Relaxed surfaces of K9Ga25As20 (P-43m)

Miller indices refer to the conventional cell with roughly a = 10.8 Å. A slab's termination, or an adsorbate's site, needn't be the most stable one. Unless it was free, the lattice is the bulk crystal's, which may come from another functional.

A (320) slab (80 As, 100 Ga and 36 K atoms), relaxed in r2SCAN+rVV10 with the first 112 atoms held:
216
Lattice="10.7442 0 0 0 38.7389 0 0 0 30.1865" pbc="T T F"
Ga 3.866 22.099 11.974
Ga 1.469 28.552 12.002
Ga 0.894 32.871 11.985
As 1.725 23.252 12.205
As 3.868 12.992 12.322
K 8.791 23.569 12.268
As 9.019 36.237 12.313
Ga 4.497 3.033 12.463
Ga 9.851 7.361 12.459
As 0 14.908 12.484
As 5.372 34.278 12.484
K 3.484 25.69 12.692
As 6.876 26.223 12.799
K 7.261 12.886 12.855
Ga 6.247 16.303 12.998
Ga 6.878 20.612 12.965
Ga 9.276 27.095 12.973
Ga 4.497 10.647 13.13
Ga 0.894 17.147 13.127
As 2.67 8.94 13.216
As 8.074 8.94 13.216
As 5.372 18.638 13.207
Ga 5.372 28.309 13.216
As 5.372 37.981 13.225
Ga 0.894 0.732 13.305
Ga 4.497 7.232 13.302
Ga 6.247 1.576 13.434
Ga 9.276 29.523 13.459
Ga 6.878 36.007 13.467
K 7.261 4.994 13.577
As 6.876 30.395 13.633
K 3.484 30.928 13.74
As 0 2.971 13.948
As 5.372 22.34 13.948
Ga 9.851 10.519 13.974
Ga 4.497 14.847 13.97
As 3.868 4.887 14.11
As 9.019 20.381 14.119
K 8.791 33.05 14.164
As 1.725 33.366 14.227
K 1.954 20.318 14.435
Ga 0.894 23.747 14.447
Ga 1.469 28.066 14.43
Ga 3.866 34.52 14.458
Ga 9.851 18.138 14.614
As 0 6.718 14.697
As 2.67 16.39 14.706
As 8.074 16.39 14.706
Ga 6.247 24.576 14.653
As 0 26.061 14.715
K 0 35.759 14.706
Ga 6.247 8.203 14.759
Ga 9.851 14.641 14.798
Ga 1.469 4.713 14.982
Ga 0.894 9.032 14.965
K 1.954 12.462 14.977
Ga 3.866 36.998 14.954
As 1.725 38.152 15.185
K 8.791 38.468 15.248
As 9.019 12.398 15.293
As 3.868 27.892 15.302
Ga 4.497 17.932 15.442
Ga 9.851 22.26 15.438
As 5.372 10.439 15.464
As 0 29.808 15.464
K 3.484 1.851 15.672
As 6.876 2.384 15.779
K 7.261 27.785 15.835
Ga 6.878 35.511 15.945
Ga 9.276 3.256 15.953
Ga 6.247 31.203 15.978
Ga 4.497 25.547 16.11
Ga 0.894 32.047 16.107
Ga 5.372 4.47 16.196
As 5.372 14.141 16.205
As 2.67 23.839 16.196
As 8.074 23.839 16.196
As 5.372 33.537 16.187
Ga 0.894 15.632 16.285
Ga 4.497 22.132 16.282
Ga 9.276 5.684 16.439
Ga 6.878 12.167 16.447
Ga 6.247 16.476 16.414
As 6.876 6.556 16.613
K 7.261 19.893 16.557
K 3.484 7.089 16.72
As 0 17.871 16.928
Ga 4.497 29.746 16.949
As 5.372 37.24 16.928
Ga 9.851 25.418 16.953
K 8.791 9.21 17.144
As 3.868 19.787 17.09
As 9.019 35.28 17.099
As 1.725 9.527 17.207
Ga 1.469 4.227 17.41
Ga 3.866 10.68 17.438
K 1.954 35.217 17.415
Ga 0.894 38.647 17.427
Ga 6.247 0.736 17.633
Ga 9.851 33.038 17.594
As 0 2.222 17.695
K 0 11.92 17.686
As 0 21.618 17.677
Ga 6.247 23.103 17.739
As 2.67 31.289 17.686
As 8.074 31.289 17.686
Ga 9.851 29.54 17.778
Ga 3.866 13.159 17.934
Ga 0.894 23.931 17.945
Ga 1.469 19.612 17.962
K 1.954 27.361 17.957
As 1.725 14.312 18.164
K 3.717 0.878 7.839
K 10.477 5.68 7.772
As 1.739 3.336 8.005
As 10.549 35.167 8.522
Ga 3.509 4.605 8.787
Ga 0.87 33.059 8.934
Ga 5.758 32.549 8.992
As 1.505 8.169 9.106
Ga 1.307 36.927 9.152
As 10.565 0.053 9.344
Ga 3.524 7.006 9.265
K 7.44 36.525 9.408
As 3.725 36.775 9.39
K 8.918 8.715 9.578
K 1.51 21.406 9.567
K 3.513 10.732 9.728
As 6.941 11.266 9.721
Ga 5.495 13.545 9.776
Ga 9.952 31.491 9.807
Ga 0.96 2.154 10.02
As 5.361 3.693 10.149
Ga 4.529 34.508 10.099
Ga 9.056 12.213 10.246
Ga 0.941 24.746 10.162
As 7.961 32.767 10.248
Ga 6.276 1.335 10.261
K 7.527 28.608 10.396
As 2.776 32.784 10.368
Ga 6.752 5.616 10.514
Ga 4.433 30.918 10.487
As 6.936 15.659 10.638
Ga 9.04 14.609 10.748
As 9.091 5.544 10.849
As 5.337 7.539 10.889
K 3.541 16.076 10.87
As 10.618 26.927 10.873
Ga 9.837 34.407 10.88
Ga 4.38 38.528 11.022
As 1.539 18.617 11.201
As 3.902 28.648 11.151
Ga 0.989 8.729 11.421
K 8.884 18.325 11.354
Ga 9.899 3.201 11.505
K 1.666 5.276 11.59
Ga 6.319 9.794 11.647
As 0.059 11.121 11.609
As 2.687 1.494 11.714
Ga 3.619 19.578 11.744
Ga 9.928 38.453 11.734
As 8.143 1.494 11.834
As 0.049 30.54 11.844
Ga 1.476 13.064 11.916
Ga 6.244 32.046 11.875
K 2.079 36.166 12.235
As 3.874 4.077 18.312
As 0.035 5.985 18.421
As 5.212 25.258 18.539
Ga 4.398 32.931 18.468
Ga 9.865 37.117 18.489
As 9.128 27.257 18.557
K 7.342 3.73 18.67
Ga 9.059 18.281 18.651
As 6.88 17.277 18.756
Ga 6.701 27.141 18.78
Ga 6.25 7.327 18.936
K 8.667 14.565 18.891
As 5.44 9.662 19.017
Ga 5.631 19.482 19.033
Ga 0.689 30.936 19.044
Ga 6.015 31.105 19.016
As 8.146 0.09 19.128
Ga 4.515 1.757 19.134
Ga 6.818 11.744 19.089
Ga 9.023 20.652 19.145
As 2.768 38.726 19.117
Ga 0.991 8.213 19.171
As 5.085 28.875 19.251
Ga 4.458 36.881 19.263
K 3.844 16.332 19.424
As 6.852 21.569 19.669
K 8.632 24.301 19.936
Ga 9.871 1.67 19.982
Ga 4.454 5.865 20.033
As 5.218 13.34 19.972
K 7.484 34.601 19.983
As 10.52 32.874 20.109
As 3.798 34.668 20.137
Ga 9.788 9.398 20.232
As 8.984 11.547 20.318
Ga 9.46 5.494 20.379
Ga 1.373 34.652 20.388
Ga 6.123 38.331 20.428
Ga 0.766 38.609 20.5
As 8.189 7.492 20.605
K 2.113 11.954 20.609
As 2.451 7.199 20.849
As 10.55 36.427 20.856
Ga 4.41 8.628 20.954
As 5.189 1.548 21.55
K 2.175 3.548 21.475
As 9.189 3.444 21.573
Ga 6.753 3.35 21.813
Ga 6.16 7.226 21.95
As 5.192 5.058 22.364

A (320) slab (80 As, 100 Ga and 36 K atoms), relaxed in r2SCAN+rVV10 with the first 112 atoms held:
216
Lattice="10.7442 0 0 0 38.7389 0 0 0 30.1865" pbc="T T F"
Ga 3.866 22.099 11.974
Ga 1.469 28.552 12.002
Ga 0.894 32.871 11.985
As 1.725 23.252 12.205
As 3.868 12.992 12.322
K 8.791 23.569 12.268
As 9.019 36.237 12.313
Ga 4.497 3.033 12.463
Ga 9.851 7.361 12.459
As 0 14.908 12.484
As 5.372 34.278 12.484
K 3.484 25.69 12.692
As 6.876 26.223 12.799
K 7.261 12.886 12.855
Ga 6.247 16.303 12.998
Ga 6.878 20.612 12.965
Ga 9.276 27.095 12.973
Ga 4.497 10.647 13.13
Ga 0.894 17.147 13.127
As 2.67 8.94 13.216
As 8.074 8.94 13.216
As 5.372 18.638 13.207
Ga 5.372 28.309 13.216
As 5.372 37.981 13.225
Ga 0.894 0.732 13.305
Ga 4.497 7.232 13.302
Ga 6.247 1.576 13.434
Ga 9.276 29.523 13.459
Ga 6.878 36.007 13.467
K 7.261 4.994 13.577
As 6.876 30.395 13.633
K 3.484 30.928 13.74
As 0 2.971 13.948
As 5.372 22.34 13.948
Ga 9.851 10.519 13.974
Ga 4.497 14.847 13.97
As 3.868 4.887 14.11
As 9.019 20.381 14.119
K 8.791 33.05 14.164
As 1.725 33.366 14.227
K 1.954 20.318 14.435
Ga 0.894 23.747 14.447
Ga 1.469 28.066 14.43
Ga 3.866 34.52 14.458
Ga 9.851 18.138 14.614
As 0 6.718 14.697
As 2.67 16.39 14.706
As 8.074 16.39 14.706
Ga 6.247 24.576 14.653
As 0 26.061 14.715
K 0 35.759 14.706
Ga 6.247 8.203 14.759
Ga 9.851 14.641 14.798
Ga 1.469 4.713 14.982
Ga 0.894 9.032 14.965
K 1.954 12.462 14.977
Ga 3.866 36.998 14.954
As 1.725 38.152 15.185
K 8.791 38.468 15.248
As 9.019 12.398 15.293
As 3.868 27.892 15.302
Ga 4.497 17.932 15.442
Ga 9.851 22.26 15.438
As 5.372 10.439 15.464
As 0 29.808 15.464
K 3.484 1.851 15.672
As 6.876 2.384 15.779
K 7.261 27.785 15.835
Ga 6.878 35.511 15.945
Ga 9.276 3.256 15.953
Ga 6.247 31.203 15.978
Ga 4.497 25.547 16.11
Ga 0.894 32.047 16.107
Ga 5.372 4.47 16.196
As 5.372 14.141 16.205
As 2.67 23.839 16.196
As 8.074 23.839 16.196
As 5.372 33.537 16.187
Ga 0.894 15.632 16.285
Ga 4.497 22.132 16.282
Ga 9.276 5.684 16.439
Ga 6.878 12.167 16.447
Ga 6.247 16.476 16.414
As 6.876 6.556 16.613
K 7.261 19.893 16.557
K 3.484 7.089 16.72
As 0 17.871 16.928
Ga 4.497 29.746 16.949
As 5.372 37.24 16.928
Ga 9.851 25.418 16.953
K 8.791 9.21 17.144
As 3.868 19.787 17.09
As 9.019 35.28 17.099
As 1.725 9.527 17.207
Ga 1.469 4.227 17.41
Ga 3.866 10.68 17.438
K 1.954 35.217 17.415
Ga 0.894 38.647 17.427
Ga 6.247 0.736 17.633
Ga 9.851 33.038 17.594
As 0 2.222 17.695
K 0 11.92 17.686
As 0 21.618 17.677
Ga 6.247 23.103 17.739
As 2.67 31.289 17.686
As 8.074 31.289 17.686
Ga 9.851 29.54 17.778
Ga 3.866 13.159 17.934
Ga 0.894 23.931 17.945
Ga 1.469 19.612 17.962
K 1.954 27.361 17.957
As 1.725 14.312 18.164
K 3.77 0.875 7.811
K 10.484 5.651 7.779
As 1.76 3.317 8
As 10.55 35.169 8.521
Ga 3.522 4.586 8.805
Ga 0.871 33.065 8.936
Ga 5.754 32.557 8.995
As 1.503 8.16 9.106
Ga 1.307 36.93 9.156
Ga 3.521 6.991 9.266
As 10.563 0.054 9.351
K 7.456 36.579 9.4
As 3.724 36.784 9.397
K 8.916 8.707 9.569
K 1.52 21.409 9.562
K 3.514 10.719 9.729
As 6.941 11.264 9.723
Ga 5.493 13.541 9.774
Ga 9.953 31.495 9.806
Ga 0.967 2.151 10.018
Ga 4.528 34.518 10.099
Ga 6.32 1.314 10.172
As 5.375 3.675 10.154
Ga 9.056 12.209 10.25
Ga 0.951 24.75 10.156
As 7.959 32.765 10.249
K 7.529 28.621 10.395
As 2.778 32.787 10.369
Ga 6.75 5.608 10.515
Ga 4.432 30.919 10.482
As 6.935 15.657 10.639
Ga 9.037 14.604 10.749
As 9.091 5.545 10.851
As 5.334 7.532 10.893
K 3.537 16.072 10.865
As 10.618 26.922 10.875
Ga 9.832 34.408 10.877
Ga 4.403 38.549 11.015
As 1.538 18.621 11.204
As 3.902 28.648 11.151
Ga 0.989 8.723 11.42
K 8.884 18.317 11.356
Ga 9.894 3.194 11.501
K 1.662 5.262 11.59
Ga 6.317 9.788 11.647
As 0.06 11.118 11.609
As 2.687 1.494 11.717
Ga 3.621 19.575 11.739
Ga 9.92 38.46 11.739
As 8.129 1.494 11.826
As 0.048 30.538 11.843
Ga 1.475 13.062 11.917
Ga 6.24 32.045 11.875
K 2.078 36.182 12.239
As 3.875 4.076 18.314
As 0.036 5.987 18.422
As 5.211 25.257 18.538
Ga 4.398 32.931 18.466
Ga 9.865 37.116 18.49
Ga 9.055 18.278 18.649
As 9.127 27.256 18.556
K 7.344 3.725 18.669
As 6.877 17.276 18.752
Ga 6.7 27.141 18.78
Ga 6.253 7.325 18.935
K 8.664 14.563 18.859
As 5.443 9.663 19.016
Ga 5.613 19.478 19.048
Ga 0.69 30.935 19.044
Ga 6.015 31.105 19.017
As 8.145 0.089 19.129
Ga 4.516 1.756 19.135
Ga 6.82 11.745 19.085
Ga 9.015 20.654 19.136
As 2.767 38.728 19.12
Ga 0.989 8.215 19.172
As 5.084 28.874 19.252
Ga 4.459 36.881 19.263
K 3.838 16.338 19.431
As 6.849 21.57 19.666
K 8.629 24.304 19.937
Ga 9.871 1.669 19.981
Ga 4.454 5.862 20.032
As 5.209 13.33 19.977
K 7.483 34.599 19.98
As 10.519 32.873 20.11
As 3.797 34.668 20.136
Ga 9.785 9.4 20.232
As 8.984 11.552 20.319
Ga 9.461 5.494 20.379
Ga 1.373 34.651 20.389
Ga 6.123 38.329 20.43
Ga 0.765 38.606 20.501
As 8.19 7.493 20.608
K 2.09 11.966 20.615
As 2.45 7.202 20.85
Ga 4.413 8.622 20.948
As 10.55 36.425 20.858
K 2.174 3.534 21.465
As 5.189 1.547 21.552
As 9.189 3.444 21.572
Ga 6.753 3.348 21.813
Ga 6.16 7.221 21.949
As 5.191 5.055 22.363

A (210) slab (60 As, 75 Ga and 27 K atoms), relaxed in r2SCAN+rVV10 with the first 76 atoms held:
162
Lattice="10.7442 0 0 0 24.0248 0 0 0 31.0242" pbc="T T F"
As 9.019 19.991 12.017
Ga 9.851 1.747 12.055
K 1.954 3.931 12.148
Ga 9.276 13.187 12.321
Ga 0.894 7.333 12.585
As 6.876 14.031 12.602
K 3.484 14.546 12.774
Ga 4.497 1.44 12.851
Ga 6.247 8.13 12.892
As 0 9.596 13.138
Ga 1.469 11.621 13.104
Ga 6.878 19.619 13.133
As 5.372 21.608 13.138
Ga 9.851 5.735 13.384
Ga 0.894 23.077 13.402
K 8.791 16.599 13.458
As 1.725 16.905 13.56
Ga 6.247 23.899 13.634
As 3.868 11.34 13.947
Ga 3.866 18.021 13.932
K 7.261 3.247 14.2
Ga 4.497 5.502 14.206
As 0 1.194 14.317
As 2.67 7.207 14.332
As 8.074 7.207 14.332
As 0 13.221 14.346
K 0 19.22 14.332
Ga 4.497 8.912 14.458
K 7.261 11.168 14.463
As 3.868 3.075 14.716
Ga 3.866 20.419 14.731
Ga 6.247 14.541 15.029
As 1.725 21.535 15.103
K 8.791 21.841 15.205
Ga 9.851 8.68 15.279
Ga 0.894 15.362 15.261
As 0 4.819 15.526
As 5.372 16.832 15.526
Ga 6.878 18.82 15.531
Ga 1.469 2.794 15.56
Ga 6.247 6.285 15.771
Ga 4.497 12.975 15.812
K 3.484 23.894 15.89
As 6.876 0.384 16.061
Ga 0.894 7.082 16.078
Ga 9.276 1.228 16.343
K 1.954 10.484 16.516
Ga 9.851 12.668 16.609
As 9.019 18.448 16.646
Ga 5.372 2.402 16.734
As 5.372 8.416 16.749
As 2.67 14.415 16.734
As 8.074 14.415 16.734
As 5.372 20.414 16.72
As 9.019 10.382 16.822
Ga 9.851 16.162 16.86
K 1.954 18.346 16.953
Ga 9.276 3.577 17.126
As 6.876 4.421 17.407
Ga 0.894 21.748 17.39
K 3.484 4.936 17.579
Ga 4.497 15.855 17.656
Ga 6.247 22.544 17.697
Ga 1.469 2.011 17.909
Ga 6.878 10.01 17.938
As 5.372 11.998 17.943
As 0 24.01 17.943
Ga 0.894 13.467 18.207
Ga 9.851 20.15 18.189
K 8.791 6.989 18.263
As 1.725 7.295 18.365
Ga 6.247 14.289 18.439
Ga 3.866 8.411 18.737
As 3.868 1.73 18.752
K 7.261 17.662 19.005
Ga 4.497 19.917 19.011
As 10.557 19.43 8.115
K 3.661 23.925 8.076
Ga 0.774 17.253 8.282
Ga 1.39 9.113 8.408
K 10.408 4.704 8.492
As 1.709 2.387 8.633
Ga 1.341 21.05 8.978
Ga 9.819 15.698 9.077
K 7.621 20.998 9.106
K 7.667 12.651 9.161
As 7.803 16.959 9.339
As 3.768 20.867 9.294
Ga 3.626 3.417 9.393
As 10.532 10.789 9.426
As 2.856 16.712 9.431
As 10.65 22.906 9.435
Ga 6.591 0.132 9.834
Ga 4.405 14.841 9.797
As 3.884 12.526 9.905
Ga 3.542 5.815 9.98
Ga 4.146 18.647 10.04
As 1.491 7.007 10.172
Ga 9.755 18.348 10.322
Ga 0.952 0.91 10.46
K 8.96 7.655 10.644
As 5.415 2.332 10.669
Ga 1.441 12.211 10.657
As 0.076 14.34 10.797
Ga 6.343 15.849 10.938
Ga 4.678 22.655 10.972
Ga 6.758 4.235 11.242
K 3.488 9.355 11.16
As 6.835 9.997 11.246
Ga 0.918 16.681 11.234
As 9.109 4.15 11.576
Ga 9.229 10.823 11.562
Ga 9.865 22.326 11.741
As 5.275 6.063 11.815
Ga 5.393 11.978 11.894
As 8.059 0.026 11.955
As 5.42 17.958 11.972
As 2.716 23.99 11.952
K 1.947 20.289 12.052
K 7.329 1.439 19.082
As 0.034 3.642 19.139
As 2.762 21.678 19.078
As 0.039 15.611 19.204
As 8.077 21.634 19.162
K 0.016 9.62 19.347
Ga 4.591 23.367 19.35
Ga 3.751 10.877 19.524
As 3.885 17.508 19.527
Ga 6.249 4.938 19.803
K 8.881 12.204 19.886
Ga 1.528 17.371 19.928
As 1.679 12.116 20.07
Ga 9.769 23.224 20.076
Ga 0.969 5.796 20.156
As 5.438 7.255 20.214
Ga 6.854 9.318 20.503
As 0.014 19.181 20.487
Ga 0.808 21.508 20.485
Ga 6.243 20.685 20.619
Ga 4.415 3.331 20.65
As 6.959 14.684 20.861
Ga 9.049 15.746 20.912
Ga 9.462 2.957 21.022
K 3.836 14.113 21.001
Ga 9.763 6.874 21.371
As 8.176 4.889 21.521
As 5.112 10.739 21.62
K 2.154 0.894 21.71
As 2.414 4.542 21.681
As 5.243 22.727 21.688
Ga 8.962 18.035 21.767
As 9.124 0.748 21.913
Ga 4.375 5.93 21.933
As 8.926 8.981 21.859
Ga 5.411 16.816 22.024
Ga 6.663 0.573 22.128
As 6.884 18.98 22.337
K 1.885 9.9 22.446
Ga 6.901 12.118 22.64
Ga 6.116 4.407 22.752
As 5.121 2.208 22.856
K 8.635 21.604 22.889
